Relaxed point defects in Sr2SiAu3 (Cm)

Each is one defect in a periodic cell, named by the atoms that it adds and removes. Nearby atoms may have rearranged, and its site needn't be the most stable one. Unless it was free, the lattice is the bulk crystal's, which may come from another functional.

One Sr vacancy (Au24Si8Sr15), relaxed in r2SCAN:
47
Lattice="-0.4195 0 -11.096 -5.3493 9.2007 5.5841 0.839 18.4014 22.1921" pbc="T T T"
Sr -1.595 2.237 -9.385
Au -2.626 4.517 -6.932
Au -1.059 2.26 -6.131
Au -3.753 6.887 -4.111
Sr -1.399 4.554 -3.843
Sr -4.293 9.201 -1.735
Au -2.401 6.777 -1.248
Au -0.836 4.566 -0.55
Au -1.003 9.201 -0.442
Si -4.199 11.504 0.647
Au -3.562 9.201 1.467
Sr -1.183 6.864 1.761
Sr -1.183 11.537 1.761
Sr -4.265 11.493 3.886
Au -2.13 9.201 4.199
Au -2.207 13.884 4.164
Au -0.688 6.915 5.068
Au -0.688 11.486 5.068
Si -3.782 9.201 6.167
Si -3.952 13.823 6.153
Au -3.333 11.514 6.985
Au -3.394 16.123 6.986
Sr -0.98 13.848 7.253
Sr -4.131 13.828 9.418
Sr -4.128 18.401 9.439
Au -1.946 16.115 9.693
Au -1.981 11.625 9.848
Au -0.416 13.836 10.546
Au -0.37 18.401 10.507
Si -3.726 16.09 11.663
Si -3.726 20.713 11.663
Au -3.23 18.401 12.502
Au -3.166 13.817 12.58
Sr -0.756 16.165 12.807
Sr -4.014 16.202 14.887
Sr -4.014 20.601 14.887
Au -1.738 18.401 15.259
Au -0.22 16.141 16.061
Si -3.575 18.401 17.229
Si -3.532 22.98 17.249
Au -2.974 20.679 18.082
Sr -0.557 18.401 18.344
Sr -3.711 22.975 20.514
Au -1.527 20.687 20.789
Si -3.36 25.299 22.839
Au -2.746 22.985 23.676
Sr -3.426 25.31 26.078

One Au vacancy (Au23Si8Sr16), relaxed in r2SCAN:
47
Lattice="-0.4195 0 -11.096 -5.3493 9.2007 5.5841 0.839 18.4014 22.1921" pbc="T T T"
Sr -1.617 2.299 -9.399
Au -2.571 4.592 -6.962
Au -1.095 2.306 -6.12
Au -3.787 6.9 -4.088
Sr -1.368 4.609 -3.85
Sr -4.546 9.201 -1.689
Au -2.407 6.849 -1.447
Au -0.86 4.626 -0.534
Si -4.183 11.496 0.602
Au -3.622 9.201 1.472
Sr -1.182 6.988 1.642
Sr -1.182 11.414 1.642
Sr -4.269 11.511 3.869
Au -2.128 9.201 4.085
Au -2.152 13.809 4.134
Au -0.684 6.908 4.956
Au -0.684 11.494 4.956
Si -3.995 9.201 6.152
Si -3.941 13.807 6.158
Au -3.368 11.501 7.008
Au -3.365 16.101 7.001
Sr -1.007 9.201 7.215
Sr -0.948 13.793 7.246
Sr -4.095 13.825 9.414
Sr -4.037 18.401 9.442
Au -1.987 11.553 9.649
Au -1.9 16.075 9.722
Au -0.47 18.401 10.53
Au -0.44 13.775 10.562
Si -3.797 16.099 11.745
Si -3.797 20.704 11.745
Au -3.148 13.795 12.556
Au -3.195 18.401 12.595
Sr -0.778 16.102 12.793
Sr -3.89 16.128 14.987
Sr -3.89 20.675 14.987
Au -1.735 18.401 15.26
Au -0.256 16.095 16.072
Si -3.464 18.401 17.275
Si -3.521 22.996 17.254
Au -2.946 20.702 18.097
Sr -0.517 18.401 18.373
Sr -3.675 22.978 20.51
Au -1.481 20.728 20.818
Si -3.344 25.307 22.794
Au -2.729 23.008 23.652
Sr -3.43 25.292 26.061

One Si vacancy (Au24Si7Sr16), relaxed in r2SCAN:
47
Lattice="-0.4195 0 -11.096 -5.3493 9.2007 5.5841 0.839 18.4014 22.1921" pbc="T T T"
Sr -1.587 2.232 -9.435
Au -2.583 4.583 -6.934
Au -1.083 2.291 -6.136
Au -3.698 6.673 -3.954
Sr -1.341 4.529 -3.842
Sr -4.477 9.201 -1.63
Au -2.362 6.894 -1.383
Au -0.876 4.579 -0.557
Au -0.926 9.201 -0.566
Si -4.196 11.501 0.666
Au -3.605 9.201 1.509
Sr -1.181 6.871 1.696
Sr -1.181 11.53 1.696
Au -1.966 9.201 3.94
Sr -4.228 11.455 3.968
Au -2.164 13.818 4.162
Au -0.68 6.871 4.993
Au -0.68 11.531 4.993
Si -3.986 13.876 6.113
Au -4.181 9.201 6.279
Au -3.358 16.131 7.015
Au -3.278 11.728 7.142
Sr -1.061 9.201 7.198
Sr -0.921 13.872 7.254
Sr -4.085 13.812 9.439
Sr -4.1 18.401 9.426
Au -1.943 11.507 9.713
Au -1.946 16.076 9.657
Au -0.457 13.822 10.539
Si -3.761 16.103 11.705
Si -3.761 20.7 11.705
Au -3.139 13.809 12.573
Au -3.241 18.401 12.564
Sr -0.748 16.169 12.757
Sr -3.881 16.136 14.939
Sr -3.881 20.667 14.939
Au -1.69 18.401 15.192
Au -0.244 16.111 16.056
Si -3.566 22.927 17.209
Si -3.604 18.401 17.255
Au -2.938 20.672 18.111
Sr -0.563 18.401 18.332
Sr -3.666 22.991 20.535
Au -1.527 20.727 20.753
Si -3.357 25.302 22.858
Au -2.72 22.993 23.669
Sr -3.389 25.348 26.16
